Relaxed surfaces of Al2Te3 (Pmmn)

Miller indices refer to the conventional cell with roughly a = 13.3 Å, b = 4.1 Å, c = 6.2 Å. A slab's termination, or an adsorbate's site, needn't be the most stable one. Unless it was free, the lattice is the bulk crystal's, which may come from another functional.

A (001) slab (12 Al and 18 Te atoms), relaxed in r2SCAN+rVV10:
30
Lattice="4.1304 0 0 0 12.8929 0 0 0 30.3988" pbc="T T F"
Te 3.098 3.223 7.036
Te 3.098 7.519 7.521
Te 3.098 11.82 7.521
Al 3.098 1.334 8.729
Al 3.098 5.113 8.729
Al 1.033 7.77 9.214
Al 1.033 11.57 9.214
Te 1.033 1.064 10.429
Te 1.033 5.382 10.429
Te 1.033 9.67 10.899
Te 3.098 3.223 13.315
Te 3.098 7.488 13.714
Te 3.098 11.851 13.714
Al 3.098 1.318 14.993
Al 3.098 5.128 14.993
Al 1.033 7.764 15.406
Al 1.033 11.575 15.406
Te 1.033 1.041 16.684
Te 1.033 5.405 16.684
Te 1.033 9.67 17.084
Te 3.098 3.223 19.5
Te 3.098 7.511 19.97
Te 3.098 11.828 19.97
Al 3.098 1.323 21.185
Al 3.098 5.123 21.185
Al 1.033 7.78 21.67
Al 1.033 11.559 21.67
Te 1.033 1.073 22.878
Te 1.033 5.373 22.878
Te 1.033 9.67 23.363

A (001) slab (16 Al and 24 Te atoms), relaxed in r2SCAN+rVV10 with the first 14 atoms held:
40
Lattice="4.1304 0 0 0 12.8929 0 0 0 36.5423" pbc="T T F"
Al 3.098 1.32 14.983
Al 3.098 5.127 14.983
Al 1.033 7.766 15.416
Al 1.033 11.573 15.416
Te 1.033 1.059 16.705
Te 1.033 5.388 16.705
Te 1.033 9.67 17.125
Te 3.098 3.223 19.417
Te 3.098 7.505 19.838
Te 3.098 11.834 19.838
Al 3.098 1.32 21.126
Al 3.098 5.127 21.126
Al 1.033 7.766 21.559
Al 1.033 11.573 21.559
Te 3.098 3.223 7.046
Te 3.098 7.517 7.521
Te 3.098 11.823 7.521
Al 3.098 1.332 8.737
Al 3.098 5.114 8.737
Al 1.033 7.769 9.212
Al 1.033 11.57 9.212
Te 1.033 1.061 10.436
Te 1.033 5.385 10.436
Te 1.033 9.67 10.896
Te 3.098 3.223 13.303
Te 3.098 7.499 13.724
Te 3.098 11.841 13.724
Te 1.033 1.052 22.818
Te 1.033 5.394 22.818
Te 1.033 9.67 23.239
Te 3.098 3.223 25.646
Te 3.098 7.508 26.106
Te 3.098 11.832 26.106
Al 3.098 1.323 27.33
Al 3.098 5.124 27.33
Al 1.033 7.779 27.805
Al 1.033 11.561 27.805
Te 1.033 1.07 29.022
Te 1.033 5.376 29.022
Te 1.033 9.67 29.497
